Relaxed structures: Co3Cr on amorphous ZrO2

The learned potential PET-MAD made the oxide and the electrode by melting and quenching. DFT then relaxed the atoms toward forces of 0.1 eV/Å.

A periodic stack of oxide and electrode (Co80Cr27O84Zr42), relaxed in r2SCAN:
233
Lattice="10.5 0 0 0 10.5 0 0 0 24.814" pbc="T T T"
Zr 4.912 5.034 0.214
Zr 2.025 7.754 0.249
Zr 9.784 0.027 0.332
O 3.602 1.012 0.348
Zr 7.35 2.647 0.534
O 0.942 1.396 0.84
Zr 9.787 5.381 0.783
O 3.471 8.94 0.914
O 0.862 9.314 0.875
O 0.917 3.879 1.055
O 6.137 9.2 1.129
O 3.479 6.362 1.221
O 6.227 6.657 1.22
O 3.488 3.753 1.307
O 0.887 6.465 1.358
O 6.14 1.52 1.601
O 8.736 1.191 1.739
O 8.689 3.885 1.701
Zr 2.451 0.102 1.837
O 5.99 4.066 1.764
O 8.781 9.184 1.869
Zr 4.752 7.973 2.14
Zr 10.307 2.487 2.426
Zr 2.236 4.987 2.412
O 8.916 6.363 2.356
Zr 7.137 10.39 2.471
Zr 7.064 5.547 2.894
O 3.898 1.061 2.984
Zr 5.174 2.714 3.221
O 1.252 1.294 3.268
O 2.921 9.164 3.295
O 0.552 4.162 3.494
O 5.265 6.489 3.499
Zr 9.256 8.077 3.52
O 5.6 9.247 3.535
O 3.602 4.088 3.867
O 2.421 6.479 3.852
O 6.534 1.296 3.969
O 0.295 9.312 4.144
O 9.321 1.712 4.26
O 6.473 4.123 4.291
O 7.729 6.986 4.332
O 7.989 9.554 4.384
Zr 4.184 10.407 4.673
Zr 1.866 8.18 4.891
Zr 0.444 0.704 5.048
O 10.492 6.908 4.989
Zr 4.047 5.802 5.082
O 4.351 1.862 5.337
O 4.079 8.07 5.262
Zr 6.359 8.168 5.253
Zr 0.175 4.884 5.354
Zr 7.746 0.927 5.523
O 2.333 10.264 5.573
O 8.863 4.269 5.908
O 5.939 6.272 5.939
O 0.98 2.511 5.969
O 2.139 4.874 5.983
O 5.882 10.188 5.966
Zr 2.995 2.981 6.256
Zr 6.885 4.453 6.424
O 9.543 0.395 6.585
O 6.841 2.365 6.604
O 4.585 4.35 6.572
Co 9.969 7.178 6.985
Co 3.472 7.732 7.036
Co 5.114 1.144 7.341
Co 2.861 9.942 7.52
Co 1.464 5.572 7.69
Co 5.828 7.024 7.694
Co 5.32 9.279 7.707
Co 0.476 9.91 7.726
Co 9.436 4.518 7.806
Cr 0.597 2.114 7.875
Co 7.658 8.732 7.875
Co 4.653 3.379 8.248
Cr 3.934 5.673 8.203
Co 8.011 6.522 8.349
Co 1.526 7.908 8.277
Cr 8.856 0.481 8.373
Co 7.231 2.605 8.55
Cr 2.811 1.644 8.834
Co 9.623 8.516 8.924
Co 6.73 0.03 9.071
Cr 10.258 6.292 9.158
Co 3.777 7.96 9.328
Cr 6.142 4.994 9.393
Co 9.356 2.601 9.523
Co 0.655 4.136 9.521
Cr 4.31 10.417 9.489
Cr 3.046 3.808 9.71
Co 1.996 9.785 9.774
Cr 5.363 1.972 9.904
Cr 6.295 7.821 9.889
Cr 8.546 4.752 10.032
Co 2.002 6.185 9.995
Cr 10.319 0.194 10.148
Cr 1.133 2.017 10.636
Co 8.364 9.436 10.733
Co 7.886 1.275 10.791
Co 4.147 6.095 10.763
Co 8.59 7.031 10.758
Co 0.29 8.075 10.978
Co 7.119 3.395 11.156
Co 6.093 9.997 11.19
Co 4.734 3.89 11.441
Co 0.045 5.609 11.374
Co 2.62 8.222 11.385
Co 3.321 1.972 11.541
Co 6.364 5.834 11.66
Cr 9.899 3.322 11.755
Co 2.04 4.188 11.82
Co 3.87 10.275 11.77
Co 4.794 8.002 11.968
Co 1.566 10.419 12.11
Co 5.617 1.636 12.247
Cr 7.174 7.987 12.417
Co 9.904 1.079 12.464
Co 1.955 6.317 12.534
Co 8.346 5.196 12.608
Co 9.652 9.32 12.729
Cr 7.576 0.091 13.031
Co 4.346 5.655 13.047
Co 1.523 2.35 13.11
Co 7.942 2.35 13.098
Co 9.719 6.995 13.056
Co 6.199 3.891 13.284
Co 1.189 8.342 13.318
Co 5.434 9.851 13.49
Co 4.024 3.224 13.621
Co 0.048 4.74 13.608
Co 3.146 9.267 13.79
Co 3.337 1.025 13.924
Co 6.669 5.951 14.188
Cr 0.851 0.224 14.401
Cr 5.226 7.766 14.362
Cr 7.909 8.378 14.367
Cr 5.782 1.445 14.543
Cr 10.021 2.526 14.476
Cr 2.344 4.577 14.547
Co 3.048 7.037 14.497
Co 8.29 4.144 14.683
Co 0.835 6.51 14.845
Co 9.109 0.081 14.916
Co 10.203 8.537 15.053
Cr 8.901 6.285 15.42
Co 1.683 2.421 15.523
Co 6.813 10.046 15.518
Cr 7.921 1.937 15.639
Co 6.162 3.475 15.579
Cr 4.496 5.285 15.55
Cr 4.422 10.057 15.819
Co 1.923 8.523 15.868
Co 3.94 2.4 15.956
Co 0.328 4.451 16.061
Co 2.272 0.317 16.23
Co 6.532 7.405 16.203
Co 4.208 7.697 16.618
Co 6.824 5.255 16.691
Co 8.518 8.641 16.709
Co 10.213 1.756 16.794
Co 2.309 6.237 16.758
Co 5.835 1.417 17.041
Co 8.738 4.035 16.973
Co 0.111 9.829 17.017
Cr 10.471 7.023 17.05
Co 2.538 4.02 17.159
Co 8.33 0.285 17.28
Co 4.982 3.835 17.521
Co 6.215 9.149 17.498
Co 8.094 6.69 17.881
O 1.887 10.071 18.037
O 3.224 7.372 18.312
Zr 2.099 1.646 18.41
O 7.084 0.907 18.602
O 0.145 2.252 18.681
O 9.891 6.396 18.742
O 3.968 0.856 19.006
O 8.753 3.906 18.988
Zr 0.359 4.462 18.955
O 2.381 3.642 19.219
Zr 3.391 9.215 19.241
O 5.525 9.308 19.26
Zr 8.717 1.9 19.358
O 4.907 4.383 19.36
Zr 3.366 5.666 19.543
Zr 6.859 4.606 19.561
O 7.394 6.532 19.636
Zr 5.646 0.824 20.122
O 1.389 6.085 20.166
Zr 10.435 7.766 20.218
O 8.662 8.842 20.232
O 6.791 2.607 20.394
O 1.746 8.764 20.368
O 1.757 1.199 20.549
Zr 6.687 8.157 20.488
O 4.507 7.27 20.667
O 0.396 3.71 20.984
O 9.238 1.193 21.155
Zr 2.685 2.791 21.437
O 3.889 9.872 21.377
O 6.78 10.197 21.387
O 3.059 4.799 21.464
O 9.792 6.308 21.548
O 4.639 1.982 21.587
O 6.445 5.131 21.568
O 10.459 8.804 22.041
Zr 1.608 10.169 21.971
Zr 8.757 9.909 22.088
O 8.279 3.572 22.166
Zr 1.097 5.354 22.169
Zr 6.096 3.299 22.389
O 7.373 7.658 22.366
Zr 3.977 7.827 22.535
Zr 9.94 2.601 22.627
Zr 8.23 5.649 22.669
O 2.645 1.308 22.962
O 1.478 3.412 23.086
O 0.008 0.493 23.154
O 2.236 6.621 23.329
Zr 4.569 0.5 23.367
O 2.536 9.072 23.385
O 5.309 9.141 23.435
O 10.015 4.799 23.584
O 6.265 1.657 23.682
O 4.231 3.651 23.659
O 5.14 6.67 23.743
O 6.794 4.327 24.14
O 8.279 9.615 24.057
O 9.008 2.065 24.32
Zr 6.851 7.997 24.434
O 8.441 6.595 24.484
Zr 2.439 2.682 24.739

A periodic stack of oxide and electrode (Co80Cr27O84Zr42), relaxed in r2SCAN:
233
Lattice="10.5 0 0 0 10.5 0 0 0 25.2346" pbc="T T T"
Zr 6.715 8.57 0.16
Zr 4.115 0.172 0.314
Zr 8.047 2.009 0.357
Zr 3.765 3.534 0.455
O 7.34 0.017 0.81
O 7.341 3.923 0.972
O 1.87 2.998 1.099
Zr 9.9 7.014 1.054
O 9.792 2.974 1.248
O 6.008 6.852 1.192
O 2.294 0.246 1.415
O 5.05 9.191 1.378
O 2.593 7.879 1.546
O 4.752 1.773 1.616
O 4.253 4.953 1.809
O 10.396 0.315 1.9
O 8.23 8.294 2.023
Zr 4.331 7.404 2.319
O 7.825 1.801 2.531
O 8.933 5.807 2.537
Zr 8.489 10.217 2.482
Zr 0.88 2.155 2.587
O 0.2 7.883 2.825
Zr 1.773 9.232 2.797
Zr 8.275 3.865 2.872
Zr 5.772 1.396 3.388
O 2.526 3.19 3.639
O 3.687 8.921 3.625
O 6.764 10.141 3.641
O 6.048 3.447 3.718
O 10.106 3.257 3.753
Zr 4.115 4.624 3.77
O 2.775 6.146 3.783
Zr 8.986 7.346 3.919
O 1.437 0.755 4.031
O 5.338 6.312 4.125
O 9.287 9.642 4.4
O 4.212 0.908 4.654
O 8.094 4.489 4.806
O 1.546 8.843 4.963
O 10.178 6.283 5.177
O 7.556 7.797 5.232
O 6.875 1.52 5.358
Zr 2.713 2.163 5.355
Zr 1.776 6.751 5.404
O 4.333 3.615 5.642
Zr 3.593 9.524 5.567
Zr 7.501 10.017 5.615
Zr 10.05 4.057 5.689
Zr 0.365 0.048 5.768
Zr 6.614 3.441 5.906
O 1.578 4.742 6.048
Zr 5.761 7.065 5.98
O 3.708 7.427 6.027
O 5.572 9.23 5.969
O 0.582 2.222 6.075
O 2.395 0.422 6.476
O 9.077 0.305 6.682
O 6.385 5.324 6.913
O 8.517 3.447 6.96
Co 9.608 6.957 7.05
Cr 3.12 4.163 7.219
Co 3.394 6.692 7.844
Co 1.342 7.911 7.845
Cr 1.001 5.435 7.924
Co 5.785 9.568 7.866
Co 9.969 9.145 7.959
Co 0.677 2.903 8.186
Co 1.816 10.192 8.153
Co 8.168 0.05 8.37
Co 8.711 2.216 8.391
Cr 9.274 4.552 8.441
Cr 7.565 5.975 8.416
Co 2.73 1.805 8.48
Co 7.872 8.264 8.537
Co 6.392 1.37 8.551
Cr 5.27 5.135 8.582
Co 4.807 2.853 8.827
Co 5.723 7.579 9.056
Co 10.493 0.731 9.187
Co 4.428 0.318 9.279
Cr 3.462 8.645 9.261
Co 9.839 6.989 9.427
Cr 2.878 4.371 9.529
Cr 7.014 3.62 9.732
Co 1.783 6.726 9.826
Cr 0.845 8.867 10.014
Co 6.539 9.846 9.993
Co 4.033 6.409 10.232
Co 1.303 2.303 10.297
Co 8.996 9.513 10.258
Cr 0.638 4.658 10.383
Co 2.349 0.072 10.463
Co 9.452 2.986 10.498
Co 8.036 1.166 10.634
Cr 3.607 2.113 10.636
Cr 8.57 5.509 10.838
Co 6.272 5.974 10.927
Co 5.79 1.569 10.963
Co 4.832 4.122 11.133
Co 7.676 7.825 11.07
Co 5.14 8.302 11.165
Cr 0.098 0.588 11.564
Co 2.759 8.155 11.611
Co 0.272 6.489 11.804
Co 4.172 0.019 11.985
Cr 7.163 3.489 12.034
Co 2.568 3.651 11.969
Co 2.477 5.878 11.953
Cr 10.343 8.578 11.983
Cr 6.503 9.841 12.329
Co 2.242 1.339 12.439
Co 0.531 2.935 12.438
Co 4.634 6.41 12.597
Co 8.589 10.257 12.551
Cr 9.423 4.622 12.65
Co 9.012 2.043 12.761
Co 4.429 2.318 13.024
Co 8.801 7.295 13.235
Cr 1.81 9.571 13.181
Co 7.156 5.507 13.309
Co 6.402 7.668 13.277
Cr 6.72 1.497 13.365
Co 4.33 8.705 13.439
Co 3.782 4.598 13.616
Co 1.212 5.033 13.73
Co 0.606 1.093 14.149
Co 0.64 7.311 14.06
Co 10.006 9.518 14.11
Co 2.17 2.895 14.286
Co 5.787 3.893 14.336
Co 2.896 6.992 14.311
Co 3.151 0.676 14.418
Cr 5.41 0.133 14.489
Co 8.093 3.439 14.507
Co 10.382 3.274 14.724
Cr 7.714 9.239 14.661
Co 9.236 5.535 14.844
Co 8.729 1.149 14.853
Co 5.209 6.097 15.033
Cr 7.476 6.909 15.359
Co 4.026 2.661 15.598
Co 5.621 8.429 15.553
Cr 3.309 9.066 15.555
Cr 2.969 5.002 15.781
Co 1.034 9.789 15.772
Cr 6.345 2.209 15.877
Co 9.763 7.89 15.852
Co 0.686 5.671 15.961
Co 7.308 4.622 16.321
Co 0.052 1.692 16.431
Co 6.924 0.036 16.505
Co 2.3 1.164 16.486
Co 9.226 10.117 16.471
Co 4.575 0.56 16.626
Co 1.627 7.625 16.59
Co 9.672 4.082 16.783
Cr 1.728 3.49 16.88
Co 5.028 4.338 16.905
Co 3.928 7.011 16.874
Co 8.37 2.234 16.975
Co 8.882 6.198 17.246
Co 6.135 6.445 17.289
Cr 7.593 8.419 17.31
Co 5.173 8.971 17.698
Co 2.666 9.789 17.748
Co 0.537 0.009 17.936
O 2.395 7.027 18.34
O 5.073 3.731 18.705
O 1.835 3.69 18.786
Zr 0.892 5.603 18.828
O 8.383 2.35 18.924
O 9.757 6.715 18.905
O 3.927 9.376 19.079
Zr 7.733 0.326 19.154
Zr 10.45 2.493 19.233
O 7.663 8.793 19.189
O 9.898 0.326 19.428
O 5.982 1.26 19.545
Zr 6.847 3.531 19.673
Zr 3.523 7.486 19.985
Zr 3.63 4.128 20.079
O 10.151 4.259 20.16
O 4.813 5.982 20.19
Zr 4.234 0.517 20.34
Zr 8.411 7.225 20.282
O 3.079 2.136 20.356
O 7.546 5.297 20.506
O 2.204 5.683 20.545
O 1.957 8.462 20.883
Zr 0.604 9.989 20.883
O 5.5 3.755 21.233
O 9.703 8.562 21.16
O 0.239 1.713 21.341
O 7.844 0.117 21.383
O 4.533 9.072 21.392
O 8.019 2.757 21.45
O 6.762 7.735 21.456
O 2.465 0.209 21.829
O 5.244 0.958 22.031
Zr 5.861 6.057 22.047
Zr 9.087 4.391 22.063
O 3.255 3.86 22.166
O 9.251 6.402 22.193
Zr 2.039 2.214 22.306
O 3.779 6.825 22.411
Zr 6.335 9.602 22.373
Zr 8.942 1.242 22.701
O 0.673 4.133 22.68
Zr 2.116 5.606 22.786
Zr 2.93 8.757 22.754
O 0.027 10.067 22.916
Zr 5.603 2.753 23.003
O 7.175 4.778 23.093
O 1.319 7.452 23.19
Zr 9.673 8.096 23.247
O 7.903 9.139 23.64
O 7.079 1.668 23.817
O 9.203 3.165 23.82
O 5.96 7.046 23.864
O 1.272 1.813 24.084
O 5.289 9.646 24.124
O 4.074 1.927 24.271
O 5.155 4.283 24.398
O 2.589 9.809 24.395
O 2.464 4.627 24.534
O 9.403 0.844 24.694
Zr 0.494 3.693 24.874
Zr 6.74 5.514 25.04
O 8.331 6.946 24.964
Zr 0.735 0.028 25.076
O 0.119 5.594 25.211
O 10.426 8.656 25.192

A periodic stack of oxide and electrode (Co80Cr27O84Zr42), relaxed in r2SCAN:
233
Lattice="10.5 0 0 0 10.5 0 0 0 24.8938" pbc="T T T"
O 9.306 4.883 0.01
Zr 3.005 6.071 0.135
Zr 6.894 6.648 0.084
Zr 8.574 9.861 0.109
O 4.384 3.747 0.151
Zr 8.194 3.067 0.436
O 0.935 1.629 0.49
O 4.904 7.03 0.602
Zr 2.505 2.932 0.829
O 6.368 2.139 0.905
O 6.873 4.79 0.99
O 8.797 1.215 1.088
O 8.491 7.254 1.189
O 0.758 6.609 1.348
O 2.8 8.066 1.257
O 7.052 9.655 1.445
O 3.986 1.811 1.765
O 2.882 4.784 1.809
Zr 9.579 5.668 1.949
O 9.794 9.552 1.901
Zr 5.286 3.861 2.075
O 9.352 3.523 2.164
Zr 10.435 1.177 2.266
Zr 5.97 0.617 2.366
O 4.431 9.715 2.488
Zr 1.088 8.203 2.566
O 1.638 2.525 2.73
Zr 4.463 7.704 2.724
O 1.512 10.285 2.695
O 6.502 7.491 2.763
Zr 8.134 8.655 2.959
O 5.067 5.515 3.168
O 6.47 2.721 3.324
Zr 3.003 0.991 3.436
O 8.114 5.367 3.498
O 2.547 6.986 3.566
O 9.898 7.539 3.568
O 7.408 10.446 3.747
Zr 2.441 4.682 3.8
O 3.873 3.26 3.921
O 0.352 4.795 3.858
O 9.748 1.763 4.087
O 4.827 0.895 4.336
Zr 9.204 3.825 4.339
Zr 6.551 6.293 4.569
O 4.88 7.491 4.784
O 7.679 8.116 5.004
O 2.846 9.381 5.053
Zr 5.545 2.697 5.199
O 2.032 1.314 5.252
O 3.164 5.325 5.569
O 6.037 4.647 5.729
O 0.992 7.192 5.716
Zr 3.029 7.486 5.695
O 9.638 9.884 5.726
Zr 9.544 7.538 5.848
Zr 7.414 10.198 5.806
Zr 0.163 1.228 5.877
O 7.258 1.774 6.037
O 8.624 5.69 6.008
O 9.863 3.172 6.218
O 5.471 9.824 6.213
Zr 3.647 0.205 6.372
O 4.207 2.188 6.588
Co 4.651 5.261 7.115
Co 2.325 4.778 7.167
Co 6.984 5.424 7.395
Co 0.98 6.916 7.593
Cr 8.337 3.43 7.736
Cr 0.495 3.526 7.757
Co 9.927 10.281 7.75
Co 7.689 1.234 7.948
Co 3.008 2.591 7.989
Co 9.412 5.611 8.028
Co 5.745 10.026 8.028
Co 1.665 9.149 8.238
Co 3.109 6.81 8.374
Co 9.85 8.114 8.536
Co 7.952 9.424 8.459
Co 1.432 0.976 8.777
Co 7.655 7.157 8.815
Co 9.79 1.783 9.014
Co 5.918 3.636 8.987
Co 5.424 6.415 9.031
Co 4.011 8.663 9.027
Co 3.697 0.45 9.053
Co 3.568 4.585 9.092
Co 1.225 5.351 9.235
Cr 6.079 1.092 9.615
Co 7.613 5.05 9.813
Cr 6.161 8.733 9.76
Co 1.543 3.116 9.969
Co 1.239 7.639 10.081
Co 0.034 9.84 10.114
Co 8.312 0.337 10.22
Cr 3.984 2.562 10.234
Co 9.854 4.044 10.238
Cr 9.701 6.485 10.167
Co 7.854 2.707 10.253
Cr 2.468 9.589 10.554
Co 8.539 8.432 10.665
Cr 3.315 6.464 10.775
Cr 5.17 4.956 10.962
Co 2.157 1.265 11.233
Co 4.599 0.391 11.298
Cr 10.236 1.537 11.318
Co 6.675 6.923 11.362
Co 0.926 5.649 11.528
Co 4.537 8.529 11.463
Co 2.903 4.157 11.637
Co 5.859 2.519 11.673
Co 6.716 9.834 11.76
Co 7.149 4.346 12.069
Co 8.855 5.838 12.19
Cr 9.171 9.966 12.278
Co 0.888 3.373 12.366
Co 10.366 7.702 12.405
Co 2.292 7.916 12.371
Co 7.72 1.409 12.454
Cr 9.116 3.221 12.62
Cr 0.941 9.87 12.638
Co 3.821 2.211 12.796
Co 4.561 6.805 12.934
Co 8.033 8.051 12.989
Cr 3.297 10.094 13.079
Co 2.459 5.861 13.259
Cr 4.688 4.505 13.378
Co 1.731 1.568 13.55
Co 5.832 8.599 13.464
Co 5.511 0.713 13.56
Co 6.808 6.054 13.684
Co 10.02 1.024 13.81
Cr 0.137 5.312 13.78
Cr 6.349 3.021 14.058
Co 2.394 3.803 14.207
Co 7.552 10.293 14.177
Co 8.29 4.447 14.429
Cr 1.204 7.595 14.632
Cr 9.204 6.71 14.657
Cr 3.527 8.396 14.653
Cr 9.698 9.197 14.67
Co 10.427 3.189 14.802
Co 8.293 1.936 14.923
Co 1.479 10.216 15.073
Co 3.712 0.58 15.232
Co 4.206 2.726 15.153
Co 5.452 6.935 15.244
Co 3.444 5.993 15.333
Co 7.472 8.186 15.358
Cr 5.497 9.502 15.59
Co 6.198 1.259 15.822
Cr 1.829 2.183 15.894
Co 5.576 4.64 15.853
Co 1.286 5.162 15.851
Co 10.075 1.059 16.151
Co 7.451 5.995 16.238
Co 9.521 4.937 16.463
Cr 7.622 3.455 16.604
Co 0.027 6.931 16.619
Cr 8.114 10.245 16.633
Co 0.244 9.172 16.776
Cr 3.192 4.216 16.948
Co 2.318 7.406 16.906
Co 2.993 9.63 16.889
Co 5.221 2.754 17.212
Co 4.627 7.89 17.151
Cr 0.404 3.172 17.377
Co 8.631 7.73 17.384
Co 4.978 0.115 17.599
Co 1.258 0.546 17.637
Co 3.238 1.633 17.637
O 5.779 7 18.421
O 7.368 3.666 18.466
O 7.807 10.328 18.525
O 3.414 5.048 18.663
O 1.823 7.471 18.824
Zr 5.49 5.051 18.918
Zr 7.026 1.662 19.122
O 5.129 2.851 19.151
O 0.569 3.674 19.276
O 8.383 8.06 19.3
Zr 6.313 8.729 19.314
Zr 1.527 5.597 19.401
O 0.697 10.374 19.36
O 5.459 0.257 19.544
Zr 2.659 9.262 19.541
Zr 8.995 4.171 19.602
O 9.115 1.994 19.82
O 9.986 5.932 20.03
Zr 9.309 9.963 19.971
Zr 1.119 1.855 20.242
O 4.361 8.366 20.236
O 7.334 5.404 20.284
O 2.839 3.012 20.583
O 2.726 0.524 20.723
Zr 4.411 1.702 20.734
O 4.88 5.517 20.885
O 6.85 2.659 20.953
O 7.687 0.149 21.067
O 2.142 5.62 21.328
Zr 8.576 6.911 21.254
O 6.82 8.124 21.25
O 2.012 8.34 21.298
O 9.697 8.63 21.417
O 10.347 0.817 21.68
O 8.938 4.03 21.74
Zr 3.701 7.11 21.797
Zr 6.398 4.504 21.993
Zr 8.409 1.88 22.118
O 1.002 3.027 22.204
O 5.185 0.716 22.346
O 4.756 3.189 22.286
Zr 2.909 3.995 22.418
Zr 6.434 9.618 22.589
O 10.104 6.548 22.778
Zr 0.716 8.357 22.822
O 7.24 5.988 23.046
O 4.713 8.444 23.028
Zr 10.3 4.531 23.222
O 4.039 5.612 23.275
Zr 0.992 1.158 23.447
O 7.005 3.103 23.496
O 7.652 0.547 23.582
O 2.207 10.002 23.571
O 2.325 7.4 23.679
O 2.917 2.105 23.761
O 9.584 2.517 23.783
O 10.289 9.806 23.928
O 7.421 8.47 23.964
Zr 5.19 1.992 24.068
O 1.726 4.525 24.237
Zr 3.673 9.175 24.6
O 5.02 0.077 24.818

A periodic stack of oxide and electrode (Co80Cr27O84Zr42), relaxed in r2SCAN:
233
Lattice="10.5 0 0 0 10.5 0 0 0 25.1153" pbc="T T T"
Zr 6.982 6.006 0.217
Zr 8.757 9.246 0.194
O 2.423 0.639 0.378
Zr 9.807 4.27 0.358
Zr 3.541 7.672 0.39
O 4.713 9.403 0.457
O 8.375 2.609 0.601
O 0.971 2.897 0.665
O 1.724 8.46 0.868
O 10.346 0.159 1.028
O 7.298 8.011 0.995
Zr 6.223 2.546 1.065
O 5.168 6.712 1.153
O 0.753 5.315 1.259
O 6.198 4.525 1.491
O 9.768 8.074 1.517
O 7.741 10.496 1.644
O 8.456 5.582 1.709
O 3.116 4.179 1.754
O 5.007 1.181 1.984
Zr 1.757 10.133 2.03
Zr 5.909 9.715 2.148
Zr 9.23 1.462 2.288
Zr 0.876 6.977 2.28
O 3.002 7.068 2.437
O 9.773 3.466 2.601
Zr 4.47 5.428 2.56
Zr 1.477 3.502 2.847
Zr 8.222 7.506 2.878
O 7.33 2.326 2.959
O 1.088 1.345 3.055
O 3.64 9.777 3.066
Zr 7.777 4.358 3.24
O 6.188 8.176 3.41
O 10.012 6.792 3.723
O 1.153 8.922 3.679
O 5.713 4.304 3.764
O 1.456 5.206 3.875
O 3.246 2.965 4.033
O 6.113 0.148 4.129
Zr 4.191 1.169 4.112
O 9.22 1.004 4.223
O 7.632 6.084 4.264
O 8.571 8.88 4.277
O 4.083 6.145 4.45
Zr 3.253 8.017 4.421
Zr 7.428 1.692 5.109
Zr 0.659 0.898 5.165
O 0.658 2.985 5.227
O 8.229 3.703 5.166
O 2.722 0.482 5.346
Zr 10.229 8.067 5.309
O 5.425 2.272 5.397
Zr 4.574 4.271 5.435
Zr 6.666 8.934 5.385
O 1.797 7.505 5.735
O 4.642 8.709 5.702
Zr 1.02 4.923 5.85
O 10.032 6.222 6.301
O 10.211 9.912 6.271
O 7.343 0.085 6.421
O 5.897 5.445 6.359
Zr 7.879 5.585 6.364
O 7.903 7.687 6.45
O 2.91 4.918 6.525
Co 9.456 2.964 6.58
Co 3.037 0.977 7.253
Co 1.006 2.3 7.276
Co 5.493 2.344 7.363
Co 2.157 8.217 7.546
Cr 8.902 0.396 7.579
Co 4.553 8.724 7.656
Cr 3.084 3.423 7.805
Co 7.753 2.857 8.015
Co 10.106 8.802 7.961
Co 5.516 4.559 8.092
Co 7.201 8.008 8.248
Co 5.923 0.199 8.302
Co 9.438 4.542 8.284
Cr 3.057 5.803 8.294
Co 0.224 6.503 8.309
Co 1.067 0.117 8.376
Co 5.367 6.804 8.788
Co 10.018 2.139 8.967
Co 1.04 4.155 9.024
Co 4.241 1.975 9.216
Co 7.475 5.421 9.201
Cr 3.368 10.208 9.381
Co 9.082 7.65 9.635
Co 1.224 8.485 9.593
Co 7.907 1.277 9.738
Co 3.357 7.69 9.738
Co 1.737 1.876 9.764
Cr 6.272 3.142 9.795
Co 5.39 8.92 9.881
Co 7.546 9.536 9.96
Cr 9.852 10.117 10.144
Co 8.666 3.515 10.243
Co 3.148 3.824 10.32
Co 1.596 6.092 10.299
Co 5.011 5.228 10.419
Cr 9.737 5.552 10.617
Cr 6.982 7.162 10.742
Cr 5.726 0.724 10.759
Co 1.623 10.214 11.166
Co 9.807 1.775 11.278
Co 3.439 1.498 11.419
Co 1.021 3.795 11.362
Co 4.756 7.345 11.515
Co 0.123 7.816 11.45
Co 7.141 4.872 11.58
Co 5.087 3.129 11.778
Co 8.514 8.517 11.918
Co 3.861 9.692 11.902
Co 7.362 2.545 11.957
Co 3.084 5.695 11.979
Co 2.327 7.887 12.034
Cr 7.934 0.303 12.091
Co 1.271 1.679 12.402
Cr 6.141 9.215 12.539
Co 0.736 5.803 12.612
Cr 9.32 3.92 12.731
Co 8.785 6.322 12.723
Co 10.257 10.122 12.69
Co 2.959 3.548 12.805
Co 5.134 5.235 12.883
Co 5.531 1.021 13.122
Co 6.652 6.953 13.169
Co 9.537 1.658 13.648
Co 1.84 9.588 13.573
Co 4.18 7.473 13.661
Co 10.179 7.923 13.698
Cr 3.24 1.226 13.783
Co 5.058 3.245 14.107
Cr 0.866 3.568 14.082
Cr 7.334 2.08 14.19
Cr 7.274 4.615 14.191
Co 8.217 9.365 14.154
Co 3.393 5.222 14.544
Cr 1.831 7.095 14.516
Cr 4.176 9.843 14.483
Cr 1.083 1.215 14.889
Cr 10.216 5.624 14.856
Co 6.074 8.423 15.036
Co 10.287 9.773 15.058
Co 5.48 6.084 15.233
Cr 8.021 7.012 15.205
Co 6.642 0.08 15.271
Co 2.958 3.012 15.264
Co 9.248 3.444 15.398
Cr 9.001 1.112 16.044
Cr 4.891 1.625 15.996
Co 3.803 7.748 15.994
Co 1.977 9.19 16.024
Co 7.017 2.793 16.248
Co 1.757 4.83 16.176
Cr 10.162 7.705 16.196
Co 5.08 4.09 16.282
Co 2.706 0.841 16.564
Co 0.729 2.722 16.735
Cr 7.559 5.032 16.717
Co 4.928 9.757 16.756
Cr 8.32 9.317 16.991
Co 0.557 0.149 17.142
Co 3.776 5.733 17.099
Co 1.572 6.996 17.083
Co 10.077 5.119 17.232
Cr 6.241 7.481 17.251
Co 6.914 0.908 17.44
Co 3.216 3.123 17.454
Co 8.971 3.038 17.733
Co 8.674 7.036 17.718
O 9.617 10.132 18.349
O 7.204 5.942 18.447
O 3.968 10.001 18.419
O 5.385 7.829 18.928
Zr 3.15 8.142 18.855
Zr 1.87 4.898 19.037
O 10.409 4.487 19.1
O 3.583 6.066 19.079
O 1.34 7.123 19.115
O 7.178 0.663 19.301
Zr 2.757 1.021 19.314
O 2.618 3.004 19.268
Zr 10.193 8.321 19.378
O 8.251 3.053 19.607
O 5.255 3.847 19.569
Zr 5.684 9.769 19.613
Zr 5.499 5.805 19.669
Zr 9.34 1.135 19.819
Zr 8.724 5.259 19.923
O 1.86 9.678 20.017
O 4.692 1.077 20.202
Zr 6.329 2.384 20.243
O 0.51 1.898 20.644
O 9.36 7.066 20.845
O 9.69 9.768 20.774
O 4.126 8.797 20.867
O 1.897 4.885 21.132
O 6.971 5.31 21.07
O 6.8 8.943 21.156
O 4.636 6.309 21.566
O 8.143 1.188 21.672
O 9.582 4.678 21.739
Zr 0.713 3.446 21.972
Zr 2.379 9.284 22.036
O 1.33 7.491 22.147
O 6.283 2.819 22.182
Zr 8.407 9.673 22.295
Zr 5.757 4.753 22.647
Zr 2.814 6.055 22.626
Zr 5.441 8.4 22.63
Zr 10.059 6.466 22.742
O 4.128 10.312 22.905
O 3.845 4.306 23.035
O 1.148 10.375 23.062
O 1.925 2.475 23.354
O 3.499 7.955 23.399
Zr 7.833 2.204 23.505
O 0.993 5.055 23.538
O 9.404 8.31 23.524
O 9.851 2.862 23.632
O 6.083 6.631 23.629
O 6.913 9.255 23.692
O 9.015 0.413 23.966
O 6.922 4.11 24.229
Zr 0.578 1.205 24.376
O 8.957 5.785 24.354
Zr 4.286 0.711 24.627
O 6.354 1.274 24.575
O 3.015 5.903 24.744
Zr 2.687 3.858 24.812
O 4.35 2.733 25.076
